Relaxed point defects in Tl2Te2Sr (P4/nmm)

Each is one defect in a periodic cell, named by the atoms that it adds and removes. Nearby atoms may have rearranged, and its site needn't be the most stable one. Unless it was free, the lattice is the bulk crystal's, which may come from another functional.

One Te vacancy (Sr10Te19Tl20, charge +2), relaxed in r2SCAN:
49
Lattice="-4.911 -9.8219 0 -9.8219 4.911 0 4.911 0 -14.9225" pbc="T T T"
Tl 1.224 -1.197 -14.856
Tl -3.706 3.759 -14.89
Tl -3.648 -1.264 -14.83
Te -3.662 -3.785 -12.506
Te 1.258 -3.682 -12.486
Te -3.769 1.2 -12.476
Te 1.152 1.276 -12.493
Tl -6.081 -6.276 -12.236
Tl -1.304 -6.048 -12.244
Tl -1.23 -1.24 -12.226
Tl -6.082 -1.107 -12.234
Tl -6.226 3.532 -12.225
Sr -3.708 -8.598 -9.189
Sr -3.697 -3.696 -9.19
Sr -8.612 1.23 -9.173
Sr -3.705 1.224 -9.16
Te -1.222 -6.169 -9.113
Te -6.187 -6.114 -9.118
Te -6.189 -1.25 -9.122
Te -1.255 -1.225 -9.116
Te -6.136 3.709 -9.104
Sr -8.609 -3.687 -8.965
Te -3.651 -8.609 -5.822
Te -3.643 -3.683 -5.821
Sr -6.099 -1.216 -5.76
Sr -1.207 -1.22 -5.755
Te -8.58 1.219 -5.807
Te -3.657 1.228 -5.788
Sr -6.091 -6.157 -5.747
Sr -1.223 -6.134 -5.737
Te -8.561 -3.706 -5.719
Sr -6.133 3.667 -5.712
Tl -3.663 -8.594 -2.751
Tl -3.688 -3.639 -2.728
Tl -8.573 1.213 -2.718
Tl -3.68 1.212 -2.693
Tl -8.562 -3.635 -2.632
Te -6.103 -1.209 -2.473
Te -6.024 -6.146 -2.413
Te -11.043 -1.281 -2.391
Te -1.166 -1.171 -2.412
Te -11.079 -6.1 -2.349
Tl -6.072 -8.576 -0.175
Tl -11.055 1.224 -0.205
Tl -11.123 -3.681 -0.09
Tl -6.113 -3.656 -0.124
Tl -6.186 1.205 -0.12
Tl -8.56 -6.166 -0.029
Tl -3.672 -6.203 -0.012

One Sr vacancy (Sr9Te20Tl20, charge -2), relaxed in r2SCAN:
49
Lattice="-4.911 -9.8219 0 -9.8219 4.911 0 4.911 0 -14.9225" pbc="T T T"
Tl 1.255 -6.009 -14.908
Tl -3.683 -6.126 -14.765
Tl -3.679 -1.241 -14.842
Tl 1.25 -1.265 -14.727
Te -8.691 -3.719 -13.087
Te -3.742 -3.675 -12.43
Te 1.146 -3.686 -12.386
Te -3.734 1.164 -12.415
Te 1.144 1.185 -12.44
Tl -6.138 -6.213 -12.15
Tl -1.285 -6.075 -12.163
Tl -1.276 -1.275 -12.178
Tl -6.151 -1.205 -12.128
Tl -6.182 3.584 -12.134
Sr -3.609 -8.645 -9.168
Sr -3.81 -3.646 -9.154
Te -6.018 -6.266 -9.084
Te -1.404 -6.011 -9.093
Te -1.251 -1.235 -9.084
Te -6.053 -1.09 -9.06
Sr -8.657 1.115 -9.132
Sr -3.665 1.306 -9.147
Te -6.289 3.527 -9.078
Te -3.621 -8.605 -5.828
Sr -6.113 -6.099 -5.807
Te -3.635 -3.666 -5.796
Sr -10.984 -1.273 -5.813
Sr -6.126 -1.245 -5.777
Sr -1.179 -1.214 -5.773
Te -8.563 1.221 -5.785
Te -3.624 1.233 -5.81
Sr -6.058 3.714 -5.803
Te -8.545 -3.679 -5.73
Tl -3.637 -8.577 -2.702
Tl -8.555 -3.69 -2.7
Tl -3.628 -3.634 -2.694
Tl -8.587 1.223 -2.692
Tl -3.661 1.254 -2.711
Te -10.984 -6.146 -2.491
Te -6.054 -6.117 -2.5
Te -10.99 -1.181 -2.507
Te -6.068 -1.205 -2.46
Te -1.144 -1.19 -2.475
Tl -10.966 -3.663 -0.169
Tl -6.178 -3.687 -0.174
Tl -6.291 -8.574 -0.146
Tl -6.144 1.213 -0.083
Tl -11.06 1.236 -0.036
Tl -8.56 3.535 -0.014

One Tl vacancy (Sr10Te20Tl19, charge -1), relaxed in r2SCAN:
49
Lattice="-4.911 -9.8219 0 -9.8219 4.911 0 4.911 0 -14.9225" pbc="T T T"
Tl 1.444 -6.327 -14.853
Tl -3.806 -1.407 -14.878
Tl -1.306 1.229 -14.908
Tl -3.513 3.859 -14.897
Tl -3.856 -5.973 -14.821
Tl 1.249 -1.238 -14.778
Te 1.189 -3.749 -12.52
Te -3.732 1.214 -12.503
Te 1.132 1.239 -12.509
Te -8.641 -3.701 -12.41
Te -3.763 -3.702 -12.393
Tl -1.259 -6.159 -12.279
Tl -6.106 3.721 -12.271
Tl -6.191 -6.02 -12.218
Tl -6.134 -1.373 -12.225
Tl -1.296 -1.33 -12.244
Sr -3.714 -8.596 -9.215
Sr -8.611 1.207 -9.229
Sr -3.702 1.215 -9.204
Te -6.169 -6.144 -9.067
Te -1.254 -6.147 -9.117
Sr -8.616 -3.691 -9.146
Sr -3.704 -3.693 -9.137
Te -6.154 -1.229 -9.075
Te -1.242 -1.235 -9.094
Te -6.169 3.674 -9.13
Te -8.569 1.228 -5.861
Te -3.668 -8.588 -5.846
Sr -1.203 -6.135 -5.771
Te -8.574 -3.688 -5.807
Te -3.653 -3.672 -5.796
Te -3.662 1.22 -5.828
Sr -6.124 3.692 -5.78
Sr -6.122 -6.133 -5.696
Sr -6.125 -1.228 -5.708
Sr -1.196 -1.215 -5.721
Tl -3.475 -8.584 -2.675
Tl -3.574 -3.683 -2.661
Tl -8.563 1.24 -2.698
Tl -3.753 1.279 -2.679
Tl -8.763 -3.681 -2.648
Te -11.014 -6.122 -2.523
Te -10.981 -1.22 -2.51
Te -6.067 -6.12 -2.402
Te -6.099 -1.209 -2.412
Te -1.137 -1.209 -2.43
Tl -6.191 -8.545 -0.199
Tl -6.141 -3.719 -0.194
Tl -11.011 1.236 -0.015

One interstitial Te atom (Sr10Te21Tl20, charge -2), loosely relaxed in r2SCAN:
51
Lattice="-4.911 -9.8219 0 -9.8219 4.911 0 4.911 0 -14.9225" pbc="T T T"
Tl -6.16 -3.859 -14.916
Tl -3.923 -1.234 -14.885
Tl -3.866 3.778 -14.913
Tl -3.766 -6.241 -14.834
Tl -6.323 1.361 -14.48
Te -6.675 -1.349 -13.18
Te -3.693 1.614 -12.565
Te -3.417 -3.985 -12.503
Tl -0.894 -6.169 -12.363
Te 0.952 -3.383 -12.403
Te 1.245 1.303 -12.447
Te -8.722 -3.935 -12.343
Tl -1.14 -1.049 -12.316
Tl -6.108 -6.062 -12.216
Tl -6.288 3.822 -12.118
Tl -4.337 -1.237 -11.35
Sr -3.678 -8.62 -9.196
Sr -3.646 -3.782 -9.155
Sr -8.627 1.171 -9.153
Sr -3.712 1.253 -9.154
Te -6.135 -6.177 -9.086
Te -1.234 -6.189 -9.147
Sr -8.635 -3.747 -9.112
Te -1.225 -1.206 -9.117
Te -6.196 3.62 -9.027
Te -6.331 -1.299 -8.877
Te -3.682 -8.624 -5.918
Te -3.68 -3.73 -5.879
Sr -1.242 -1.246 -5.875
Te -3.718 1.201 -5.88
Sr -6.157 -6.18 -5.828
Sr -1.239 -6.207 -5.793
Te -8.631 -3.749 -5.819
Te -8.666 1.185 -5.807
Sr -6.183 3.616 -5.773
Sr -6.177 -1.28 -5.684
Tl -3.764 -8.789 -2.788
Tl -3.605 -3.521 -2.768
Te -6.324 -6.249 -2.673
Tl -8.751 -3.889 -2.677
Te -1.335 -1.224 -2.69
Tl -3.736 1.217 -2.735
Tl -8.886 1.248 -2.639
Te -6.306 3.504 -2.588
Te -11.103 -1.403 -2.537
Te -6.168 -1.352 -2.466
Tl -3.79 -6.006 -0.621
Tl -6.194 -3.751 -0.233
Tl -6.257 1.14 -0.208
Tl -6.117 -8.498 -0.039
Tl -3.609 -1.122 0

One interstitial Sr atom (Sr11Te20Tl20, charge +2), loosely relaxed in r2SCAN:
51
Lattice="-4.911 -9.8219 0 -9.8219 4.911 0 4.911 0 -14.9225" pbc="T T T"
Tl 1.22 -6.194 -14.765
Tl -3.681 -6.103 -14.755
Tl -3.686 -1.235 -14.678
Tl 1.228 -1.232 -14.745
Tl -3.615 3.684 -14.683
Te -9.102 -3.785 -12.441
Te -3.262 -3.632 -12.43
Tl -6.283 -0.537 -12.361
Te -3.711 1.217 -12.358
Tl -6.01 -6.873 -12.344
Te 1.105 -3.671 -12.32
Te 1.283 1.155 -12.3
Tl -1.169 -1.101 -12.174
Tl -6.239 3.505 -12.167
Tl -1.256 -6.156 -12.147
Sr -6.175 -3.704 -11.596
Te -6.152 -6.036 -9.193
Te -6.189 -1.345 -9.205
Sr -8.631 1.193 -9.06
Sr -3.704 1.218 -9.101
Sr -3.7 -8.591 -9.043
Te -1.253 -6.156 -8.997
Sr -8.897 -3.761 -9.011
Sr -3.436 -3.648 -9.034
Te -1.202 -1.161 -9.042
Te -6.222 3.591 -9.025
Sr -6.109 -6.119 -5.777
Te -3.641 -3.676 -5.763
Sr -6.113 -1.239 -5.799
Te -3.661 1.229 -5.818
Te -3.645 -8.578 -5.726
Te -8.567 -3.693 -5.746
Sr -11.022 -1.23 -5.658
Sr -1.184 -1.195 -5.715
Te -8.561 1.211 -5.746
Sr -6.127 3.667 -5.691
Tl -3.584 1.244 -2.752
Tl -3.771 -8.544 -2.655
Tl -8.452 -3.674 -2.657
Tl -3.745 -3.648 -2.699
Tl -8.569 1.247 -2.694
Te -6.077 -6.111 -2.491
Te -6.099 -1.239 -2.532
Te -1.153 -1.161 -2.454
Te -10.97 -6.114 -2.426
Te -11.002 -1.2 -2.392
Tl -6.105 1.157 -0.453
Tl -11.071 -3.675 -0.431
Tl -11.082 1.329 -0.406
Tl -6.296 -8.565 -0.139
Tl -6.035 -3.676 -0.125

One interstitial Tl atom (Sr10Te20Tl21, charge +3), loosely relaxed in r2SCAN:
51
Lattice="-4.911 -9.8219 0 -9.8219 4.911 0 4.911 0 -14.9225" pbc="T T T"
Tl 1.258 -1.233 -14.765
Tl -3.698 -1.257 -14.635
Tl -3.64 3.726 -14.585
Tl -6.013 -6.788 -12.363
Te 1.079 -3.628 -12.383
Tl -6.343 -0.664 -12.372
Te 1.27 1.105 -12.371
Te -3.742 1.209 -12.367
Te -3.704 -3.796 -12.311
Tl -1.255 -6.14 -12.158
Te -8.716 -3.603 -12.246
Tl -1.219 -1.159 -12.177
Tl -6.187 3.584 -12.149
Tl -6.193 -3.722 -11.044
Sr -3.662 -8.637 -9.095
Te -6.163 -6.086 -9.135
Sr 1.152 -3.68 -9.106
Te -6.193 -1.326 -9.134
Te -1.225 -1.166 -9.052
Sr -3.718 1.209 -9.099
Te -1.264 -6.146 -9.01
Te -6.209 3.591 -9.026
Sr -8.906 -3.741 -8.905
Sr -3.443 -3.657 -8.944
Te -3.624 -8.576 -5.762
Te -8.535 1.208 -5.769
Te -3.627 1.23 -5.784
Sr -6.078 -6.115 -5.698
Te -8.542 -3.688 -5.69
Te -3.627 -3.661 -5.712
Sr -6.094 -1.237 -5.702
Sr -1.149 -1.183 -5.72
Sr -6.101 3.662 -5.662
Sr -11.006 -1.218 -5.643
Tl -3.62 -8.646 -2.695
Tl -3.66 -3.585 -2.669
Tl -3.62 1.188 -2.724
Tl -8.59 1.258 -2.712
Tl -8.602 -3.61 -2.633
Te -1.138 -1.175 -2.466
Te -10.989 -6.092 -2.38
Te -6.089 -6.115 -2.406
Te -6.088 -1.252 -2.427
Te -10.986 -1.204 -2.369
Tl -6.204 1.174 -0.376
Tl -6.071 -8.61 -0.265
Tl -11.013 1.341 -0.322
Tl -11.08 -3.677 -0.161
Tl -6.222 -3.673 -0.219
Tl -3.671 -6.075 -0.1
Tl -8.562 -6.242 -0.03

One interstitial Tl atom (Sr10Te20Tl21, charge +1), relaxed in r2SCAN:
51
Lattice="-4.911 -9.8219 0 -9.8219 4.911 0 4.911 0 -14.9225" pbc="T T T"
Tl -3.7 -1.061 -14.918
Tl -3.712 -6.184 -14.793
Tl 1.266 -6.114 -14.85
Tl -3.629 3.555 -14.845
Tl 1.225 -1.221 -14.626
Te -3.456 -3.559 -12.795
Te -8.862 -3.795 -12.685
Te 1.14 -3.656 -12.317
Te -3.7 1.226 -12.259
Te 1.292 1.199 -12.315
Tl -6.109 -6.73 -12.245
Tl -1.214 -6.138 -12.23
Tl -1.223 -1.078 -12.165
Tl -6.194 -0.645 -12.245
Tl -6.161 3.524 -12.168
Tl -6.134 -3.681 -11.332
Sr -3.69 -8.62 -9.072
Te -1.249 -6.133 -9.098
Sr -8.748 -3.712 -9.13
Sr -3.57 -3.659 -9.122
Sr -8.624 1.25 -9.077
Te -6.147 -6.226 -9.031
Te -1.238 -1.214 -9.025
Te -6.176 -1.141 -9.014
Sr -3.7 1.221 -9.012
Te -6.17 3.67 -9.041
Te -3.652 -8.601 -5.762
Te -8.582 -3.709 -5.82
Te -3.641 -3.685 -5.815
Te -8.58 1.214 -5.767
Sr -1.207 -6.154 -5.749
Sr -6.118 -6.148 -5.732
Sr -6.143 -1.254 -5.701
Sr -1.196 -1.211 -5.687
Te -3.68 1.19 -5.731
Sr -6.124 3.667 -5.726
Tl -3.673 -8.543 -2.671
Tl -8.577 -3.733 -2.691
Tl -3.712 -3.683 -2.728
Tl -3.631 1.238 -2.69
Tl -8.593 1.256 -2.719
Te -11.032 -6.15 -2.472
Te -6.116 -6.156 -2.48
Te -11.015 -1.2 -2.49
Te -6.153 -1.302 -2.418
Te -1.162 -1.159 -2.392
Tl -6.075 1.184 -0.38
Tl -11.108 1.286 -0.349
Tl -11.06 -3.672 -0.227
Tl -6.267 -8.536 -0.117
Tl -6 -3.738 -0.143

One interstitial Tl atom (Sr10Te20Tl21, charge +2, atomic moments summing to 0.6 μB), relaxed in r2SCAN:
51
Lattice="-4.911 -9.8219 0 -9.8219 4.911 0 4.911 0 -14.9225" pbc="T T T"
Tl 1.25 -6.097 -14.888
Tl -3.658 -6.225 -14.838
Tl -3.669 -1.143 -14.815
Tl -3.636 3.634 -14.753
Tl 1.245 -1.236 -14.699
Te -3.564 -3.677 -12.586
Te -8.831 -3.724 -12.47
Tl -6.094 -6.755 -12.273
Te 1.107 -3.656 -12.341
Tl -6.249 -0.671 -12.277
Te 1.254 1.137 -12.339
Te -3.729 1.21 -12.297
Tl -1.234 -6.15 -12.179
Tl -1.239 -1.135 -12.154
Tl -6.172 3.549 -12.141
Tl -6.17 -3.704 -11.183
Sr -3.691 -8.636 -9.069
Te -6.15 -6.183 -9.063
Te -6.193 -1.207 -9.056
Sr -8.646 1.244 -9.072
Te -1.265 -6.139 -9.044
Sr -8.82 -3.722 -9.012
Sr -3.527 -3.669 -9.049
Te -1.247 -1.204 -9.026
Sr -3.716 1.216 -9.035
Te -6.194 3.64 -9.017
Te -3.636 -3.679 -5.755
Te -3.637 -8.592 -5.744
Sr -6.097 -6.133 -5.705
Te -8.557 -3.691 -5.748
Sr -11.016 -1.231 -5.683
Sr -6.114 -1.234 -5.696
Sr -1.179 -1.197 -5.686
Te -8.559 1.22 -5.742
Te -3.649 1.219 -5.732
Sr -6.108 3.677 -5.676
Tl -3.644 -8.585 -2.664
Tl -8.574 -3.662 -2.657
Tl -3.675 -3.646 -2.686
Tl -3.619 1.234 -2.687
Tl -8.587 1.256 -2.701
Te -10.986 -6.092 -2.396
Te -6.083 -6.133 -2.418
Te -6.091 -1.253 -2.415
Te -10.993 -1.212 -2.411
Te -1.144 -1.176 -2.406
Tl -6.129 1.199 -0.35
Tl -11.062 1.294 -0.303
Tl -6.17 -8.581 -0.155
Tl -6.105 -3.7 -0.161
Tl -11.073 -3.664 -0.121

Te in place of one Sr atom (Sr9Te21Tl20, charge +2), loosely relaxed in r2SCAN:
50
Lattice="-4.911 -9.8219 0 -9.8219 4.911 0 4.911 0 -14.9225" pbc="T T T"
Tl -3.645 -6.161 -14.92
Tl 1.23 -6.186 -14.898
Tl -3.655 -1.265 -14.837
Tl 1.227 -1.201 -14.804
Tl -3.699 3.719 -14.843
Te -3.668 -3.763 -12.479
Te 1.218 -3.703 -12.488
Te 1.149 1.26 -12.46
Te -3.775 1.198 -12.442
Tl -1.25 -6.18 -12.285
Tl -6.142 -6.137 -12.271
Tl -6.154 -1.243 -12.279
Tl -1.256 -1.242 -12.246
Tl -6.147 3.666 -12.241
Te -8.623 -3.69 -12.103
Te -8.646 -3.66 -9.283
Sr -3.668 -8.708 -9.189
Sr 1.058 -3.784 -9.211
Sr -3.809 -3.53 -9.21
Sr -3.532 1.379 -9.18
Te -1.091 -6.425 -9.091
Te -6.22 -5.924 -9.12
Te -6.446 -1.395 -9.129
Te -1.262 -1.227 -9.117
Te -5.92 3.867 -9.077
Te -3.646 -8.601 -5.854
Te -3.592 -3.717 -5.888
Te -8.544 1.244 -5.887
Te -3.662 1.207 -5.859
Te -8.522 -3.713 -5.837
Sr -6.083 -6.132 -5.735
Sr -10.986 -1.267 -5.688
Sr -6.11 -1.238 -5.743
Sr -1.195 -1.224 -5.735
Sr -6.08 3.683 -5.679
Tl -3.678 -3.636 -2.751
Tl -3.671 -8.59 -2.745
Tl -8.562 -3.643 -2.729
Tl -8.561 1.215 -2.744
Tl -3.691 1.203 -2.723
Te -6.103 -1.204 -2.47
Te -6.043 -6.136 -2.442
Te -11.033 -1.256 -2.382
Te -1.177 -1.183 -2.403
Te -11.063 -6.117 -2.348
Tl -6.095 -8.578 -0.188
Tl -11.083 -3.69 -0.115
Tl -6.133 -3.662 -0.123
Tl -11.063 1.225 -0.115
Tl -6.188 1.214 -0.036

Te in place of one Tl atom (Sr10Te21Tl19, charge +3), relaxed in r2SCAN:
50
Lattice="-4.911 -9.8219 0 -9.8219 4.911 0 4.911 0 -14.9225" pbc="T T T"
Tl 1.516 -6.33 -14.715
Tl -3.928 -5.961 -14.694
Tl -3.927 -1.451 -14.735
Tl -1.259 1.003 -14.667
Tl -6.127 1.475 -14.692
Tl -3.411 3.891 -14.719
Tl -1.293 -8.55 -14.641
Tl -1.199 -3.715 -14.625
Tl 1.219 -1.23 -14.533
Te -3.717 1.205 -12.553
Te 1.204 -3.776 -12.474
Te -8.658 -3.708 -12.393
Te -3.675 -3.682 -12.363
Te 1.214 1.283 -12.431
Tl -6.134 -5.989 -12.159
Tl -6.136 -1.407 -12.189
Tl -1.249 -6.159 -12.133
Tl -1.302 -1.279 -12.126
Tl -6.104 3.707 -12.088
Sr -3.738 -8.596 -9.167
Te -6.176 -1.226 -9.151
Sr -8.637 1.212 -9.214
Sr -3.725 1.226 -9.203
Te -1.27 -6.151 -9.062
Te -6.195 -6.144 -9.109
Sr -8.634 -3.689 -9.14
Sr -3.72 -3.706 -9.106
Te -1.268 -1.24 -9.116
Te -6.188 3.68 -9.056
Sr -6.065 -1.198 -5.867
Te -8.551 1.234 -5.885
Te -3.668 -8.604 -5.826
Sr -6.118 -6.134 -5.801
Te -8.53 -3.664 -5.811
Te -3.676 -3.687 -5.778
Sr -1.235 -1.247 -5.845
Te -3.612 1.23 -5.828
Sr -6.064 3.694 -5.75
Sr -1.221 -6.139 -5.749
Tl -4.209 -8.589 -2.884
Tl -8.565 1.243 -2.919
Tl -8.031 -3.647 -2.844
Tl -3.822 -3.473 -2.679
Tl -3.502 1.042 -2.714
Te -1.022 -1.29 -2.526
Te -6.254 -1.103 -2.543
Te -6.084 -6.131 -2.391
Te -10.997 -0.66 -2.431
Te -6.126 3.143 -2.43
Te -11.057 -3.675 -2.095

Te in place of one Tl atom (Sr10Te21Tl19, charge +1), loosely relaxed in r2SCAN:
50
Lattice="-4.911 -9.8219 0 -9.8219 4.911 0 4.911 0 -14.9225" pbc="T T T"
Tl -3.551 3.65 -14.876
Tl -3.767 -6.075 -14.821
Tl -1.277 -3.76 -14.789
Tl -6.087 -3.568 -14.829
Tl -3.571 -1.271 -14.765
Tl 1.172 -1.257 -14.755
Tl -1.209 1.216 -14.678
Tl 1.202 -6.132 -14.623
Te -8.684 -3.739 -12.62
Te 1.227 -3.701 -12.458
Te -3.697 1.237 -12.465
Te 1.198 1.196 -12.453
Te -3.706 -3.687 -12.367
Tl -6.146 3.623 -12.317
Tl -1.354 -6.169 -12.233
Tl -6.108 -6.12 -12.202
Tl -6.054 -1.17 -12.242
Tl -1.24 -1.281 -12.106
Sr -8.614 -3.695 -9.354
Sr -3.699 -8.616 -9.158
Te -6.139 -6.148 -9.162
Te -1.254 -6.133 -9.183
Te -6.133 -1.2 -9.195
Sr -8.602 1.232 -9.176
Sr -3.687 1.231 -9.168
Te -6.173 3.665 -9.213
Sr -3.694 -3.68 -9.103
Te -1.243 -1.231 -9.029
Te -8.592 -3.67 -6.174
Sr -6.214 -6.083 -5.857
Sr -10.965 -1.275 -5.86
Sr -6.185 -1.296 -5.878
Sr -6.074 3.762 -5.89
Te -3.699 -8.557 -5.809
Te -3.632 -3.715 -5.776
Te -3.692 1.179 -5.823
Te -8.554 1.263 -5.835
Sr -1.206 -1.222 -5.632
Tl -3.527 -8.478 -2.697
Tl -3.834 -3.754 -2.67
Tl -8.455 1.195 -2.729
Tl -3.805 1.268 -2.725
Te -10.835 -5.809 -2.58
Te -6.294 -1.524 -2.572
Te -10.652 -1.385 -2.553
Te -6.489 -5.934 -2.549
Te -8.564 -3.656 -2.51
Te -1.176 -1.209 -2.242
Tl -11.06 1.114 -0.174
Tl -6.188 -8.485 -0.149

Te in place of one Tl atom (Sr10Te21Tl19, charge +2, atomic moments summing to 0.6 μB), relaxed in r2SCAN:
50
Lattice="-4.911 -9.8219 0 -9.8219 4.911 0 4.911 0 -14.9225" pbc="T T T"
Tl -3.94 -1.451 -14.78
Tl -3.386 3.903 -14.77
Tl 1.454 -6.328 -14.737
Tl -3.854 -5.983 -14.735
Tl -1.266 1.011 -14.743
Tl -6.132 1.48 -14.747
Tl -1.286 -8.569 -14.62
Tl -1.2 -3.702 -14.615
Tl 1.217 -1.23 -14.532
Te -3.722 1.201 -12.563
Te 1.203 -3.77 -12.46
Te -8.661 -3.725 -12.368
Te -3.679 -3.686 -12.358
Te 1.195 1.28 -12.425
Tl -6.129 -5.991 -12.193
Tl -6.146 -1.419 -12.219
Tl -1.247 -6.159 -12.117
Tl -1.323 -1.258 -12.142
Tl -6.087 3.685 -12.1
Sr -3.727 -8.597 -9.166
Te -6.162 -1.227 -9.159
Sr -8.622 1.208 -9.184
Sr -3.715 1.225 -9.217
Te -6.181 -6.148 -9.118
Sr -8.625 -3.689 -9.123
Sr -3.714 -3.704 -9.109
Te -1.258 -1.236 -9.121
Te -1.266 -6.151 -9.044
Te -6.179 3.683 -9.049
Sr -6.09 -1.182 -5.863
Te -8.56 1.233 -5.866
Te -3.674 -8.597 -5.829
Sr -6.127 -6.127 -5.802
Te -8.544 -3.667 -5.796
Te -3.689 -3.677 -5.787
Sr -1.229 -1.261 -5.844
Te -3.611 1.224 -5.845
Sr -1.215 -6.115 -5.711
Sr -6.081 3.671 -5.726
Tl -4.22 -8.606 -2.879
Tl -8.06 -3.626 -2.807
Tl -8.547 1.234 -2.782
Tl -3.823 -3.47 -2.672
Tl -3.497 1.044 -2.706
Te -6.157 -1.146 -2.554
Te -1.09 -1.247 -2.538
Te -6.058 -6.134 -2.418
Te -11.141 -0.702 -2.401
Te -5.982 3.204 -2.418
Te -11.099 -3.671 -2.093

Sr in place of one Te atom (Sr11Te19Tl20, charge +2), relaxed in r2SCAN:
50
Lattice="-4.911 -9.8219 0 -9.8219 4.911 0 4.911 0 -14.9225" pbc="T T T"
Tl -1.39 1.21 -14.908
Tl -1.054 -3.691 -14.839
Tl 1.229 -0.988 -14.762
Tl -3.658 -1.441 -14.663
Sr -8.576 -3.669 -12.765
Te -3.483 -3.886 -12.353
Te 1.401 -3.524 -12.415
Te -3.862 1.13 -12.394
Te 1.024 1.451 -12.395
Tl -6.023 -6.135 -12.232
Tl -1.349 -6.147 -12.223
Tl -1.202 -1.225 -12.153
Tl -6.111 -1.046 -12.191
Tl -6.16 3.543 -12.198
Sr -3.746 -8.573 -9.168
Te -1.179 -6.189 -9.103
Te -6.241 -6.064 -9.118
Sr -3.669 -3.691 -9.105
Te -6.227 -1.282 -9.076
Te -1.264 -1.219 -9.081
Sr -8.608 1.246 -9.137
Sr -3.728 1.202 -9.122
Te -6.128 3.742 -9.081
Sr -8.629 -3.682 -8.702
Te -3.649 -8.608 -5.941
Sr -6.082 -6.181 -5.767
Te -3.656 -3.674 -5.788
Sr -1.192 -1.211 -5.76
Te -8.588 1.193 -5.816
Te -3.656 1.228 -5.821
Sr -1.258 -6.133 -5.732
Sr -6.096 -1.206 -5.716
Sr -6.153 3.643 -5.727
Te -8.572 -3.703 -5.586
Tl -3.68 -8.603 -2.882
Tl -3.701 -3.512 -2.706
Tl -8.599 1.032 -2.723
Tl -3.852 1.191 -2.715
Te -6.059 -6.134 -2.481
Tl -8.368 -3.62 -2.531
Te -11.123 -6.164 -2.433
Te -11.09 -1.314 -2.431
Te -6.114 -1.236 -2.427
Te -1.162 -1.184 -2.442
Tl -6.182 -8.56 -0.4
Tl -3.707 -6.138 -0.351
Tl -10.999 -3.715 -0.374
Tl -8.593 3.665 -0.31
Tl -8.589 -6.145 -0.157
Tl -11.06 1.207 -0.19

Sr in place of one Te atom (Sr11Te19Tl20, charge +4), loosely relaxed in r2SCAN:
50
Lattice="-4.911 -9.8219 0 -9.8219 4.911 0 4.911 0 -14.9225" pbc="T T T"
Tl -1.104 -3.655 -14.892
Tl 1.273 -1.069 -14.807
Tl -3.656 -1.354 -14.651
Te -3.552 -3.987 -12.48
Sr -8.445 -3.723 -12.529
Te 1.362 -3.581 -12.476
Te -3.884 1.138 -12.426
Te 1.003 1.401 -12.428
Tl -6.063 -6.258 -12.237
Tl -1.341 -6.19 -12.203
Tl -1.21 -1.228 -12.194
Tl -6.142 -0.998 -12.231
Tl -6.175 3.5 -12.217
Sr -3.755 -8.585 -9.157
Sr -3.71 -3.713 -9.18
Sr -8.629 1.229 -9.164
Te -1.217 -6.202 -9.092
Te -6.294 -6.041 -9.139
Te -6.278 -1.326 -9.149
Te -1.282 -1.231 -9.145
Sr -3.749 1.208 -9.133
Te -6.135 3.749 -9.109
Sr -8.679 -3.681 -8.556
Te -3.637 -8.601 -5.834
Sr -6.087 -6.157 -5.753
Te -3.661 -3.665 -5.818
Sr -1.211 -1.219 -5.814
Te -8.581 1.205 -5.8
Te -3.667 1.242 -5.786
Sr -1.255 -6.092 -5.711
Sr -6.094 -1.201 -5.738
Sr -6.155 3.638 -5.701
Te -8.57 -3.705 -5.447
Tl -3.667 -8.567 -2.859
Tl -3.705 -3.516 -2.744
Tl -8.552 1.09 -2.742
Tl -3.749 1.192 -2.725
Tl -8.415 -3.588 -2.457
Te -1.171 -1.122 -2.497
Te -11.107 -6.122 -2.355
Te -5.956 -6.091 -2.435
Te -11.022 -1.299 -2.378
Te -6.091 -1.188 -2.425
Tl -6.087 -8.53 -0.433
Tl -3.62 -6.162 -0.296
Tl -11.072 -3.729 -0.336
Tl -11.034 1.261 -0.295
Tl -8.669 3.736 -0.341
Tl -8.539 -6.231 -0.117
Tl -6.291 1.208 -0.037

Sr in place of one Tl atom (Sr11Te20Tl19, charge +1), relaxed in r2SCAN:
50
Lattice="-4.911 -9.8219 0 -9.8219 4.911 0 4.911 0 -14.9225" pbc="T T T"
Tl -3.648 3.635 -14.884
Tl -6.186 -3.65 -14.76
Tl 1.225 -1.225 -14.849
Tl -3.67 -6.185 -14.62
Tl -1.233 -3.688 -14.628
Tl -3.646 -1.176 -14.631
Te -8.696 -3.694 -12.57
Te 1.197 -3.711 -12.475
Te -3.757 -3.697 -12.448
Te -3.715 1.232 -12.436
Te 1.16 1.177 -12.44
Tl -6.169 3.638 -12.262
Tl -6.201 -6.244 -12.216
Tl -1.208 -6.24 -12.214
Tl -6.212 -1.151 -12.229
Tl -1.214 -1.139 -12.16
Sr -8.611 -3.705 -9.283
Sr -3.697 -8.614 -9.157
Sr -3.712 -3.682 -9.167
Sr -8.616 1.224 -9.178
Sr -3.705 1.222 -9.156
Te -6.154 -6.15 -9.135
Te -1.249 -6.142 -9.14
Te -6.163 -1.221 -9.142
Te -1.251 -1.233 -9.071
Te -6.164 3.67 -9.137
Te -8.572 -3.667 -6.009
Te -3.657 -8.589 -5.81
Sr -6.103 -6.148 -5.801
Sr -1.214 -6.119 -5.791
Te -3.643 -3.679 -5.815
Sr -6.1 -1.209 -5.804
Te -8.563 1.237 -5.816
Te -3.659 1.226 -5.804
Sr -6.126 3.689 -5.79
Sr -1.2 -1.215 -5.704
Sr -8.529 -3.661 -2.822
Tl -3.577 -8.597 -2.702
Tl -3.767 -3.644 -2.696
Tl -8.557 1.148 -2.712
Tl -3.67 1.329 -2.714
Te -10.916 -5.976 -2.473
Te -6.218 -6.042 -2.51
Te -10.849 -1.299 -2.491
Te -6.143 -1.334 -2.499
Te -1.167 -1.215 -2.387
Tl -6.177 -8.548 -0.18
Tl -11.065 1.179 -0.183
Tl -6.127 1.241 -0.201
Tl -3.69 -6.125 -0.077
